Relaxed structures from a DFT study of Ti on Mo's site beside a vacancy of S in free-standing monolayer 2H-MoS2

They can include metastable forms and reference structures, such as a clean host or a free molecule. Learned potentials proposed many of the starting structures, and made any amorphous part.

A slab (Mo35S71Ti, charge -1, net moment 1 μB), relaxed in HSE06:
107
Lattice="18.902 0 0 -9.451 16.3696 0 0 0 19" pbc="T T F"
S 3.171 1.841 7.933
S 15.73 1.84 7.932
S -1.605 4.552 7.927
S 1.605 4.551 7.927
S -7.849 15.413 7.897
S 7.849 15.413 7.897
S 0 1.797 8.001
S 6.309 1.825 7.988
S 9.451 1.822 8.002
S 12.593 1.825 7.988
S 4.735 4.556 7.993
S 7.878 4.551 8.007
S 11.023 4.551 8.007
S 14.166 4.556 7.993
S -3.156 7.277 7.987
S 0 7.276 7.973
S 3.156 7.277 7.987
S 6.303 7.276 8.005
S 9.451 7.275 8.011
S 12.599 7.276 8.005
S -4.721 9.996 7.995
S -1.575 10.001 7.987
S 1.575 10.001 7.987
S 4.721 9.996 7.996
S 7.873 9.997 8
S 11.028 9.997 8
S -6.286 12.71 7.974
S -3.144 12.725 7.986
S 0 12.728 7.989
S 3.144 12.725 7.986
S 6.285 12.71 7.974
S 9.451 12.717 7.981
S -4.71 15.456 7.968
S -1.57 15.458 7.988
S 1.569 15.458 7.988
S 4.71 15.456 7.968
Mo -1.583 2.754 9.441
Mo 1.583 2.754 9.441
Ti 9.45 16.279 9.386
Mo 3.149 0.027 9.476
Mo 6.302 -0.001 9.528
Mo 12.6 -0.001 9.528
Mo 15.752 0.027 9.476
Mo 4.721 2.731 9.525
Mo 7.873 2.728 9.548
Mo 11.028 2.728 9.548
Mo 14.181 2.731 9.525
Mo 0 5.426 9.488
Mo -3.143 5.455 9.529
Mo 3.142 5.455 9.529
Mo -4.72 8.181 9.546
Mo -1.575 8.177 9.529
Mo 1.574 8.177 9.529
Mo 4.72 8.181 9.547
Mo -6.292 10.91 9.541
Mo -3.146 10.909 9.538
Mo 0 10.907 9.536
Mo 3.145 10.909 9.538
Mo 6.292 10.909 9.541
Mo 9.451 10.912 9.54
Mo -7.86 13.628 9.506
Mo -4.725 13.638 9.523
Mo -1.574 13.639 9.536
Mo 1.574 13.639 9.536
Mo 4.724 13.638 9.523
Mo 7.859 13.628 9.506
Mo 0 16.367 9.541
Mo 6.299 5.458 9.551
Mo 9.451 5.456 9.558
Mo 12.602 5.458 9.551
Mo 7.874 8.185 9.554
Mo 11.028 8.185 9.554
S 3.084 1.82 11.03
S 15.817 1.82 11.03
S -1.54 4.498 11.045
S 1.54 4.498 11.045
S -7.906 15.504 11.011
S 7.906 15.504 11.011
S 6.284 1.813 11.082
S 9.451 1.814 11.093
S 12.617 1.813 11.081
S 4.711 4.541 11.082
S 7.871 4.544 11.1
S 11.031 4.544 11.1
S 14.19 4.541 11.082
S 0 7.238 11.057
S -3.137 7.264 11.085
S 3.137 7.264 11.085
S 6.294 7.276 11.099
S 9.451 7.278 11.103
S 12.608 7.276 11.099
S -4.718 10.004 11.091
S -1.571 9.993 11.082
S 1.571 9.993 11.082
S 4.718 10.004 11.091
S 7.873 10.014 11.092
S 11.028 10.014 11.092
S -6.301 12.742 11.076
S -3.154 12.735 11.08
S 0 12.728 11.082
S 3.154 12.735 11.08
S 6.301 12.742 11.076
S 9.451 12.755 11.059
S -4.754 15.476 11.051
S -1.582 15.458 11.083
S 1.582 15.458 11.083
S 4.753 15.476 11.051

A slab (Mo35S71Ti, charge +1, net moment 1 μB), relaxed in rev-vdW-DF2:
107
Lattice="19.0201 0 0 -9.5101 16.4719 0 0 0 19" pbc="T T F"
S -7.851 15.466 7.846
S 7.851 15.467 7.847
S 3.215 1.86 7.923
S 15.806 1.859 7.923
S -1.633 4.621 7.936
S 1.634 4.619 7.936
S 6.363 1.845 7.977
S 9.511 1.837 7.996
S 12.658 1.845 7.977
S 4.776 4.596 7.998
S 7.931 4.586 8.007
S 11.09 4.586 8.008
S 14.245 4.596 7.998
S -3.181 7.335 7.997
S 0.001 7.323 7.989
S 3.182 7.334 7.997
S 6.347 7.325 8.011
S 9.511 7.318 8.013
S 12.674 7.325 8.011
S 7.92 10.047 8
S 11.101 10.047 8
S -4.748 10.053 7.999
S -1.585 10.063 7.996
S 1.586 10.063 7.996
S 4.749 10.053 7.998
S -6.316 12.767 7.968
S -3.158 12.8 7.984
S 0 12.804 7.99
S 3.159 12.8 7.983
S 6.317 12.767 7.968
S 9.511 12.765 7.959
S -4.718 15.546 7.952
S 4.718 15.545 7.951
S -1.575 15.556 7.983
S 1.575 15.556 7.983
S 0 1.793 8.238
Ti 9.514 16.238 9.321
Mo 3.179 0.016 9.468
Mo 6.346 0.009 9.539
Mo 12.675 0.009 9.539
Mo 15.842 0.014 9.468
Mo 4.769 2.747 9.542
Mo 14.253 2.747 9.541
Mo 1.65 2.827 9.471
Mo 17.371 2.829 9.469
Mo 0.001 5.46 9.527
Mo -4.751 13.722 9.537
Mo 4.752 13.722 9.536
Mo 7.915 13.702 9.506
Mo 11.106 13.7 9.506
Mo 9.511 0.001 9.558
Mo 7.929 2.749 9.566
Mo 11.092 2.749 9.567
Mo -3.175 5.507 9.566
Mo 3.176 5.507 9.566
Mo 6.347 5.498 9.578
Mo 9.511 5.492 9.582
Mo 12.674 5.498 9.578
Mo -4.755 8.236 9.578
Mo -1.588 8.232 9.563
Mo 1.589 8.232 9.563
Mo 4.756 8.236 9.577
Mo 7.928 8.234 9.582
Mo 11.093 8.234 9.582
Mo -6.33 10.968 9.564
Mo -3.169 10.979 9.565
Mo 0 10.977 9.563
Mo 3.17 10.979 9.565
Mo 6.331 10.967 9.563
Mo 9.51 10.971 9.558
Mo -1.583 13.726 9.555
Mo 1.584 13.726 9.555
S -7.949 15.6 11.014
S 7.949 15.599 11.012
S 3.123 1.835 11.066
S 6.337 1.827 11.122
S 9.511 1.826 11.134
S 12.685 1.827 11.122
S 15.9 1.835 11.065
S -1.571 4.554 11.11
S 1.572 4.554 11.11
S 4.757 4.568 11.128
S 7.926 4.572 11.147
S 11.096 4.572 11.147
S 14.264 4.568 11.128
S -3.166 7.323 11.143
S 0.001 7.289 11.112
S 3.167 7.323 11.143
S -4.749 10.069 11.143
S -1.583 10.063 11.133
S 1.584 10.063 11.133
S 4.75 10.069 11.142
S 7.924 10.073 11.139
S 11.096 10.073 11.139
S -6.344 12.819 11.107
S -3.174 12.821 11.122
S 0.001 12.813 11.127
S 3.175 12.821 11.123
S 6.345 12.819 11.106
S 9.511 12.827 11.093
S -4.779 15.577 11.077
S -1.592 15.56 11.12
S 1.593 15.56 11.12
S 4.779 15.576 11.077
S 6.341 7.324 11.151
S 9.511 7.32 11.154
S 12.68 7.324 11.151

A slab (Mo80S161Ti, charge +1, net moment 1 μB), relaxed in r2SCAN+rVV10:
242
Lattice="28.5506 0 0 -14.2753 24.7256 0 0 0 19" pbc="T T F"
S 3.225 1.868 7.911
S 25.326 1.867 7.912
S -1.641 4.63 7.934
S 1.641 4.628 7.933
S -12.62 23.719 7.862
S 12.621 23.719 7.865
S 6.377 1.848 7.976
S 9.534 1.838 8.004
S 12.695 1.835 8.016
S 15.857 1.835 8.017
S 19.017 1.838 8.007
S 22.174 1.847 7.979
S 4.787 4.609 7.992
S 7.95 4.594 8.006
S 11.113 4.586 8.017
S 14.276 4.583 8.022
S 17.439 4.585 8.019
S 20.602 4.593 8.009
S 23.763 4.608 7.995
S 0 7.337 7.99
S 6.361 7.342 8.011
S 9.527 7.334 8.019
S 12.693 7.33 8.024
S 15.859 7.33 8.024
S 19.025 7.334 8.022
S 22.19 7.341 8.013
S -3.192 7.354 7.997
S 3.192 7.354 7.995
S -4.767 10.083 8.016
S -1.589 10.081 8.007
S 1.589 10.081 8.006
S 4.767 10.084 8.014
S 7.937 10.079 8.02
S 11.107 10.075 8.023
S 14.276 10.073 8.024
S 17.445 10.074 8.024
S 20.614 10.078 8.022
S -6.345 12.819 8.019
S -3.173 12.821 8.017
S 0 12.822 8.015
S 3.173 12.821 8.017
S 6.345 12.82 8.019
S 9.517 12.817 8.02
S 12.689 12.814 8.02
S 15.862 12.814 8.02
S 19.034 12.816 8.02
S -7.923 15.556 8.013
S -4.754 15.562 8.016
S -1.584 15.565 8.017
S 1.585 15.565 8.018
S 4.754 15.563 8.017
S 7.923 15.556 8.014
S 11.098 15.553 8.011
S 14.275 15.553 8.01
S 17.453 15.553 8.01
S -9.497 18.288 7.995
S -6.331 18.303 8.005
S -3.165 18.309 8.013
S 0.001 18.311 8.017
S 3.166 18.31 8.015
S 6.331 18.303 8.008
S 9.497 18.288 7.997
S 12.682 18.288 7.99
S 15.868 18.288 7.989
S -11.058 21.006 7.958
S -7.903 21.045 7.981
S 7.903 21.045 7.985
S 11.057 21.006 7.959
S 14.275 21.027 7.96
S -4.742 21.056 8.002
S -1.581 21.06 8.013
S 1.582 21.06 8.014
S 4.743 21.056 8.005
S -9.472 23.802 7.951
S -6.317 23.808 7.985
S -3.16 23.81 8.008
S 0.001 23.81 8.015
S 3.161 23.81 8.01
S 6.318 23.808 7.989
S 9.471 23.801 7.954
S 0 1.821 8.24
Ti 14.28 24.535 9.319
Mo 3.185 0.022 9.449
Mo 6.362 0.007 9.522
Mo 22.189 0.007 9.526
Mo 25.366 0.021 9.451
Mo 1.666 2.828 9.456
Mo 4.777 2.754 9.523
Mo 23.776 2.754 9.526
Mo 26.885 2.83 9.455
Mo -3.186 5.521 9.548
Mo 0.001 5.47 9.509
Mo 3.187 5.521 9.546
Mo -11.09 19.208 9.539
Mo 11.09 19.207 9.54
Mo 14.276 19.222 9.531
Mo -12.643 21.942 9.483
Mo 12.642 21.942 9.484
Mo -9.503 21.969 9.515
Mo -6.335 21.977 9.545
Mo 6.336 21.977 9.549
Mo 9.504 21.968 9.518
Mo 9.525 0.002 9.556
Mo 12.692 0.002 9.57
Mo 15.859 0.002 9.572
Mo 19.027 0.002 9.559
Mo 7.943 2.755 9.552
Mo 11.109 2.751 9.57
Mo 14.276 2.75 9.576
Mo 17.442 2.751 9.572
Mo 20.609 2.755 9.556
Mo 6.36 5.506 9.56
Mo 9.526 5.5 9.572
Mo 12.692 5.498 9.578
Mo 15.859 5.498 9.579
Mo 19.025 5.5 9.574
Mo 22.191 5.506 9.563
Mo -1.592 8.242 9.552
Mo 1.592 8.242 9.551
Mo 7.939 8.248 9.575
Mo 11.108 8.245 9.58
Mo 14.276 8.244 9.582
Mo 17.444 8.245 9.581
Mo 20.612 8.248 9.577
Mo 4.768 8.251 9.566
Mo 23.783 8.251 9.568
Mo -6.348 10.992 9.577
Mo -3.173 10.989 9.57
Mo 0 10.986 9.565
Mo 3.174 10.989 9.57
Mo 6.349 10.992 9.576
Mo 9.52 10.99 9.579
Mo 12.69 10.989 9.58
Mo 15.861 10.989 9.58
Mo 19.031 10.99 9.58
Mo -7.929 13.733 9.575
Mo -4.757 13.734 9.575
Mo -1.586 13.733 9.573
Mo 1.586 13.733 9.573
Mo 4.758 13.734 9.575
Mo 7.929 13.733 9.576
Mo 11.103 13.732 9.575
Mo 14.275 13.732 9.574
Mo 17.448 13.732 9.574
Mo -9.51 16.473 9.564
Mo -6.34 16.479 9.569
Mo -3.17 16.481 9.572
Mo 0 16.481 9.574
Mo 3.17 16.481 9.574
Mo 6.341 16.478 9.571
Mo 9.51 16.473 9.566
Mo 12.686 16.474 9.56
Mo 15.864 16.474 9.56
Mo -7.92 19.223 9.551
Mo -4.753 19.228 9.564
Mo -1.584 19.229 9.571
Mo 1.585 19.229 9.572
Mo 4.753 19.228 9.566
Mo 7.92 19.223 9.554
Mo -3.168 21.978 9.564
Mo 0 21.978 9.572
Mo 3.168 21.978 9.567
S 3.139 1.833 11.031
S 25.415 1.833 11.032
S 14.276 21.083 11.042
S -12.701 23.834 10.974
S -9.534 23.827 11.04
S 9.535 23.827 11.042
S 12.704 23.834 10.971
S 6.346 1.829 11.088
S 9.518 1.831 11.116
S 12.689 1.832 11.129
S 15.861 1.832 11.13
S 19.033 1.831 11.119
S 22.206 1.83 11.091
S -1.579 4.562 11.07
S 1.58 4.561 11.069
S 4.767 4.578 11.093
S 7.937 4.579 11.119
S 11.106 4.579 11.13
S 14.275 4.58 11.135
S 17.445 4.579 11.133
S 20.614 4.579 11.122
S 23.785 4.579 11.096
S -3.175 7.335 11.115
S 0.001 7.296 11.085
S 3.176 7.334 11.113
S 6.351 7.33 11.125
S 9.521 7.328 11.133
S 12.691 7.327 11.137
S 15.86 7.328 11.138
S 19.029 7.328 11.135
S 22.201 7.331 11.127
S -4.76 10.077 11.129
S -1.584 10.064 11.119
S 1.584 10.064 11.118
S 4.76 10.076 11.128
S 7.934 10.076 11.134
S 11.105 10.075 11.137
S 14.275 10.075 11.138
S 17.446 10.076 11.138
S 20.617 10.077 11.135
S -6.344 12.822 11.133
S -3.171 12.817 11.129
S 0 12.814 11.127
S 3.171 12.817 11.129
S 6.344 12.821 11.133
S 9.518 12.821 11.133
S 12.69 12.822 11.133
S 15.861 12.822 11.133
S 19.033 12.822 11.133
S -7.927 15.566 11.127
S -4.757 15.567 11.129
S -1.586 15.565 11.13
S 1.585 15.565 11.13
S 4.757 15.566 11.13
S 7.928 15.565 11.128
S 11.102 15.568 11.124
S 14.276 15.569 11.121
S 17.449 15.568 11.123
S -9.509 18.311 11.109
S -6.342 18.316 11.118
S -3.172 18.315 11.126
S 0 18.314 11.129
S 3.172 18.315 11.127
S 6.343 18.316 11.12
S 9.51 18.31 11.111
S 12.69 18.318 11.099
S 15.862 18.318 11.098
S -11.089 21.056 11.069
S -7.931 21.068 11.093
S -4.76 21.065 11.114
S -1.587 21.063 11.126
S 1.586 21.063 11.127
S 4.76 21.064 11.117
S 7.931 21.067 11.096
S 11.09 21.056 11.072
S -6.349 23.812 11.098
S -3.174 23.81 11.12
S 0 23.81 11.128
S 3.173 23.811 11.123
S 6.349 23.812 11.102

A slab (Mo35S71Ti), relaxed in rev-vdW-DF2:
107
Lattice="19.0201 0 0 -9.5101 16.4719 0 0 0 19" pbc="T T F"
S 3.215 1.858 7.911
S 15.805 1.858 7.911
S -1.633 4.616 7.927
S 1.633 4.615 7.928
S -7.862 15.463 7.857
S -4.724 15.546 7.946
S 4.724 15.546 7.946
S 7.863 15.464 7.857
S 6.359 1.842 7.97
S 9.51 1.837 7.988
S 12.661 1.842 7.969
S 4.773 4.596 7.99
S 7.93 4.586 8
S 11.09 4.586 7.999
S 14.247 4.596 7.989
S -3.181 7.334 7.987
S 0 7.324 7.978
S 3.181 7.333 7.988
S 6.345 7.325 8.003
S 9.51 7.322 8.008
S 12.675 7.325 8.003
S -4.749 10.054 7.992
S -1.584 10.061 7.985
S 1.584 10.061 7.985
S 4.749 10.054 7.992
S 7.922 10.053 7.995
S 11.097 10.053 7.995
S -6.31 12.766 7.959
S -3.158 12.798 7.974
S 0 12.804 7.98
S 3.158 12.798 7.974
S 6.311 12.766 7.959
S 9.51 12.78 7.966
S -1.575 15.554 7.972
S 1.575 15.554 7.972
S 0 1.799 8.217
Ti 9.51 16.273 9.335
Mo 3.174 0.022 9.461
Mo 6.347 0.004 9.529
Mo 9.51 -0.001 9.547
Mo 12.673 0.004 9.529
Mo 15.846 0.022 9.46
Mo 4.765 2.749 9.532
Mo 14.255 2.749 9.532
Mo 1.645 2.815 9.458
Mo 17.375 2.816 9.457
Mo 0 5.464 9.515
Mo -7.892 13.7 9.504
Mo -4.75 13.718 9.528
Mo -1.584 13.725 9.544
Mo 1.584 13.725 9.544
Mo 4.75 13.718 9.528
Mo 7.893 13.7 9.504
Mo 7.927 2.749 9.557
Mo 11.094 2.749 9.557
Mo -3.173 5.507 9.555
Mo 3.173 5.507 9.555
Mo 6.345 5.497 9.569
Mo 9.51 5.493 9.573
Mo 12.675 5.497 9.568
Mo -4.754 8.235 9.568
Mo -1.588 8.231 9.552
Mo 1.588 8.231 9.552
Mo 4.754 8.235 9.568
Mo 7.924 8.237 9.574
Mo 11.096 8.237 9.574
Mo -6.33 10.97 9.556
Mo -3.165 10.977 9.555
Mo 0 10.976 9.552
Mo 3.165 10.977 9.555
Mo 6.33 10.971 9.557
Mo 9.51 10.976 9.553
S -7.945 15.59 11.01
S 7.945 15.592 11.01
S 3.122 1.832 11.056
S 6.333 1.824 11.11
S 9.51 1.825 11.122
S 12.687 1.824 11.11
S 15.898 1.832 11.056
S -1.567 4.548 11.095
S 1.567 4.548 11.095
S 4.753 4.568 11.118
S 7.924 4.571 11.136
S 11.096 4.571 11.136
S 14.267 4.568 11.117
S -3.165 7.321 11.132
S 0 7.289 11.1
S 3.164 7.321 11.132
S 6.338 7.323 11.141
S 9.51 7.323 11.143
S 12.682 7.323 11.141
S -4.747 10.069 11.131
S -1.581 10.061 11.122
S 1.581 10.061 11.122
S 4.747 10.069 11.131
S 7.925 10.076 11.131
S 11.095 10.076 11.131
S -6.334 12.816 11.105
S -3.172 12.818 11.111
S 0 12.812 11.114
S 3.172 12.818 11.111
S 6.334 12.816 11.105
S 9.51 12.839 11.082
S -4.783 15.576 11.064
S -1.592 15.558 11.109
S 1.592 15.558 11.109
S 4.782 15.576 11.064

A slab (Mo80S161Ti), relaxed in r2SCAN+rVV10:
242
Lattice="28.5506 0 0 -14.2753 24.7256 0 0 0 19" pbc="T T F"
S -12.621 23.715 7.848
S 12.621 23.715 7.848
S 3.223 1.861 7.908
S 25.328 1.861 7.908
S -1.637 4.624 7.927
S 1.637 4.624 7.927
S -9.478 23.799 7.949
S 9.478 23.799 7.949
S 6.373 1.845 7.976
S 9.531 1.837 8.01
S 12.693 1.835 8.023
S 15.857 1.835 8.023
S 19.02 1.837 8.01
S 22.178 1.845 7.976
S 4.784 4.606 7.993
S 7.946 4.592 8.013
S 11.11 4.585 8.027
S 14.275 4.584 8.031
S 17.44 4.585 8.027
S 20.605 4.592 8.013
S 23.767 4.606 7.993
S 0 7.338 7.987
S 6.358 7.341 8.019
S 9.524 7.334 8.031
S 12.692 7.331 8.037
S 15.859 7.331 8.037
S 19.026 7.334 8.031
S 22.193 7.341 8.019
S -3.19 7.352 7.998
S 3.19 7.352 7.998
S -4.766 10.083 8.023
S -1.589 10.082 8.011
S 1.589 10.082 8.011
S 4.765 10.083 8.023
S 7.936 10.079 8.033
S 11.106 10.076 8.038
S 14.275 10.075 8.04
S 17.445 10.076 8.038
S 20.614 10.079 8.033
S -6.345 12.821 8.031
S -3.173 12.822 8.025
S 0 12.823 8.022
S 3.173 12.822 8.025
S 6.345 12.821 8.031
S 9.517 12.818 8.035
S 12.689 12.817 8.036
S 15.862 12.817 8.036
S 19.034 12.818 8.035
S -7.925 15.558 8.025
S -4.755 15.563 8.026
S -1.585 15.566 8.026
S 1.585 15.566 8.026
S 4.755 15.563 8.026
S 7.925 15.558 8.025
S 11.099 15.556 8.024
S 14.275 15.555 8.024
S 17.452 15.556 8.024
S -9.501 18.291 8.005
S -6.334 18.304 8.014
S -3.167 18.31 8.021
S 0 18.311 8.023
S 3.167 18.31 8.021
S 6.334 18.304 8.014
S 9.501 18.291 8.005
S 12.683 18.291 8
S 15.868 18.291 8
S -11.068 21.011 7.96
S -7.91 21.046 7.988
S 7.91 21.046 7.988
S 11.068 21.011 7.96
S 14.275 21.023 7.961
S -4.747 21.055 8.009
S -1.582 21.059 8.019
S 1.582 21.059 8.019
S 4.747 21.055 8.009
S -6.323 23.806 7.989
S -3.163 23.809 8.013
S 0 23.809 8.02
S 3.163 23.809 8.013
S 6.323 23.806 7.989
S 0 1.796 8.243
Ti 14.275 24.505 9.319
Mo 3.181 0.024 9.446
Mo 25.37 0.024 9.446
Mo 1.656 2.823 9.443
Mo 26.895 2.823 9.443
Mo 6.354 0.005 9.524
Mo 22.196 0.005 9.524
Mo 4.772 2.754 9.521
Mo 23.778 2.754 9.521
Mo -3.179 5.516 9.545
Mo 0 5.47 9.505
Mo 3.179 5.516 9.545
Mo -11.09 19.216 9.548
Mo 11.09 19.216 9.548
Mo 14.275 19.221 9.54
Mo -12.657 21.947 9.487
Mo 12.657 21.947 9.487
Mo -9.511 21.969 9.52
Mo 9.511 21.969 9.52
Mo 9.52 0 9.561
Mo 12.69 0 9.575
Mo 15.86 0 9.575
Mo 19.03 0 9.561
Mo 11.106 2.749 9.576
Mo 14.275 2.748 9.582
Mo 17.445 2.749 9.576
Mo 7.937 2.752 9.557
Mo 20.614 2.752 9.557
Mo 6.354 5.504 9.565
Mo 9.522 5.498 9.581
Mo 12.691 5.497 9.589
Mo 15.86 5.497 9.588
Mo 19.029 5.498 9.581
Mo 22.196 5.504 9.565
Mo -4.764 8.249 9.573
Mo -1.591 8.241 9.553
Mo 1.591 8.241 9.553
Mo 4.764 8.249 9.573
Mo 7.935 8.247 9.585
Mo 11.105 8.244 9.593
Mo 14.275 8.244 9.595
Mo 17.445 8.244 9.593
Mo 20.616 8.247 9.585
Mo -6.346 10.992 9.587
Mo -3.172 10.989 9.577
Mo 0 10.986 9.571
Mo 3.172 10.989 9.577
Mo 6.346 10.992 9.587
Mo 9.518 10.991 9.593
Mo 12.69 10.99 9.595
Mo 15.861 10.99 9.595
Mo 19.033 10.991 9.593
Mo -7.929 13.735 9.588
Mo -4.757 13.735 9.585
Mo -1.586 13.734 9.581
Mo 1.586 13.734 9.581
Mo 4.757 13.735 9.585
Mo 7.929 13.735 9.588
Mo 11.102 13.735 9.589
Mo 14.275 13.735 9.589
Mo 17.449 13.735 9.589
Mo -9.511 16.477 9.576
Mo -6.34 16.481 9.579
Mo -3.17 16.482 9.581
Mo 0 16.482 9.581
Mo 3.17 16.482 9.581
Mo 6.34 16.481 9.579
Mo 9.511 16.477 9.576
Mo 12.687 16.478 9.573
Mo 15.864 16.478 9.573
Mo -7.924 19.226 9.56
Mo -4.755 19.229 9.571
Mo -1.585 19.229 9.578
Mo 1.585 19.229 9.578
Mo 4.755 19.229 9.571
Mo 7.924 19.226 9.56
Mo -6.34 21.977 9.551
Mo -3.17 21.977 9.57
Mo 0 21.977 9.576
Mo 3.17 21.977 9.57
Mo 6.34 21.977 9.551
S 3.128 1.833 11.03
S 25.423 1.833 11.03
S -12.707 23.841 10.983
S -9.545 23.83 11.042
S 9.545 23.83 11.041
S 12.707 23.841 10.983
S 6.335 1.828 11.091
S 9.512 1.829 11.121
S 12.688 1.829 11.134
S 15.863 1.829 11.134
S 19.039 1.829 11.12
S 22.215 1.828 11.091
S -1.571 4.552 11.07
S 1.571 4.552 11.07
S 4.757 4.573 11.096
S 7.929 4.575 11.125
S 11.102 4.576 11.138
S 14.275 4.576 11.143
S 17.449 4.576 11.138
S 20.621 4.575 11.124
S 23.794 4.573 11.096
S -3.169 7.325 11.117
S 0 7.29 11.084
S 3.169 7.325 11.117
S 6.344 7.326 11.132
S 9.517 7.325 11.143
S 12.689 7.325 11.149
S 15.862 7.325 11.149
S 19.034 7.325 11.143
S 22.207 7.325 11.132
S -4.756 10.073 11.136
S -1.583 10.061 11.123
S 1.583 10.061 11.123
S 4.756 10.073 11.136
S 7.93 10.075 11.145
S 20.621 10.075 11.145
S -6.342 12.821 11.143
S -3.169 12.817 11.137
S 0 12.813 11.134
S 3.169 12.817 11.137
S 6.342 12.821 11.143
S 9.515 12.824 11.147
S 12.689 12.824 11.148
S 15.862 12.825 11.148
S 19.035 12.824 11.147
S -7.927 15.57 11.138
S -4.756 15.568 11.138
S -1.585 15.566 11.137
S 1.585 15.566 11.137
S 4.756 15.568 11.138
S 7.927 15.57 11.138
S 11.102 15.573 11.136
S 14.275 15.575 11.134
S 17.449 15.573 11.136
S -9.512 18.318 11.119
S -6.344 18.32 11.127
S -3.173 18.317 11.133
S 0 18.315 11.135
S 3.173 18.317 11.133
S 6.344 18.32 11.127
S 9.512 18.318 11.119
S 12.689 18.325 11.11
S 15.861 18.325 11.11
S -11.1 21.066 11.079
S -7.938 21.072 11.099
S -4.764 21.066 11.12
S -1.588 21.063 11.131
S 1.588 21.063 11.131
S 4.764 21.066 11.12
S 7.938 21.072 11.099
S 11.1 21.066 11.079
S 14.275 21.087 11.052
S -6.357 23.813 11.101
S -3.177 23.81 11.125
S 0 23.809 11.132
S 3.177 23.81 11.125
S 6.357 23.813 11.101
S 11.103 10.075 11.15
S 14.275 10.075 11.152
S 17.448 10.075 11.15

A slab (Mo35S71Ti, charge -1, net moment 1 μB), relaxed in rev-vdW-DF2:
107
Lattice="19.0201 0 0 -9.5101 16.4719 0 0 0 19" pbc="T T F"
S 3.188 1.85 7.9
S 15.832 1.851 7.902
S -1.613 4.593 7.901
S 1.613 4.593 7.9
S 0 7.332 7.949
S -7.902 15.508 7.875
S -4.736 15.549 7.938
S 4.736 15.549 7.94
S 7.901 15.508 7.875
S -0.002 1.822 7.963
S 6.348 1.839 7.961
S 9.511 1.836 7.979
S 12.673 1.838 7.962
S 4.764 4.587 7.969
S 7.927 4.582 7.986
S 11.093 4.582 7.987
S 14.256 4.587 7.969
S -3.176 7.327 7.967
S 3.177 7.327 7.966
S 6.342 7.324 7.986
S 9.51 7.323 7.993
S 12.677 7.324 7.987
S -4.751 10.059 7.977
S -1.585 10.067 7.967
S 1.585 10.067 7.967
S 4.751 10.06 7.977
S 7.923 10.061 7.983
S 11.097 10.061 7.982
S -6.324 12.788 7.951
S -3.162 12.804 7.963
S 0 12.809 7.967
S 3.163 12.804 7.964
S 6.324 12.788 7.953
S 9.51 12.797 7.958
S -1.578 15.556 7.964
S 1.579 15.556 7.964
Mo -1.579 2.777 9.425
Mo 1.579 2.776 9.423
Ti 9.509 16.407 9.373
Mo 3.167 0.021 9.461
Mo 6.34 0.001 9.52
Mo 9.51 -0.001 9.537
Mo 12.68 0.001 9.522
Mo 15.854 0.022 9.462
Mo 4.747 2.747 9.515
Mo 7.921 2.746 9.544
Mo 11.099 2.746 9.545
Mo 14.274 2.748 9.517
Mo -3.161 5.492 9.526
Mo 0 5.469 9.482
Mo 3.16 5.492 9.525
Mo 6.337 5.493 9.549
Mo -4.749 8.234 9.548
Mo -1.584 8.232 9.529
Mo 1.585 8.232 9.529
Mo 4.749 8.234 9.548
Mo -6.331 10.98 9.542
Mo -3.165 10.979 9.539
Mo 0 10.978 9.535
Mo 3.165 10.979 9.539
Mo 6.331 10.98 9.542
Mo 9.51 10.984 9.541
Mo -7.908 13.717 9.502
Mo -4.753 13.724 9.519
Mo -1.584 13.726 9.533
Mo 1.584 13.726 9.533
Mo 4.753 13.724 9.52
Mo 7.908 13.719 9.502
Mo 9.51 5.492 9.558
Mo 12.683 5.493 9.55
Mo 7.922 8.238 9.557
Mo 11.097 8.238 9.557
S 3.087 1.834 11.033
S 15.933 1.835 11.035
S -7.957 15.61 11.013
S 7.958 15.611 11.014
S 6.318 1.825 11.095
S 9.51 1.826 11.109
S 12.702 1.826 11.096
S -1.544 4.525 11.058
S 1.544 4.524 11.056
S 4.737 4.565 11.097
S 7.918 4.571 11.119
S 11.101 4.571 11.119
S 14.283 4.566 11.098
S -3.155 7.309 11.105
S 0 7.288 11.076
S 3.156 7.309 11.105
S 6.332 7.321 11.12
S 9.51 7.324 11.125
S 12.688 7.322 11.121
S -4.747 10.069 11.112
S -1.581 10.059 11.103
S 1.581 10.058 11.103
S 4.747 10.069 11.112
S 7.923 10.079 11.114
S 11.097 10.08 11.114
S -6.34 12.826 11.093
S -3.174 12.818 11.098
S 0 12.811 11.101
S 3.173 12.818 11.099
S 6.341 12.826 11.093
S 9.51 12.842 11.078
S -4.785 15.576 11.062
S -1.594 15.558 11.098
S 1.593 15.558 11.099
S 4.786 15.576 11.062
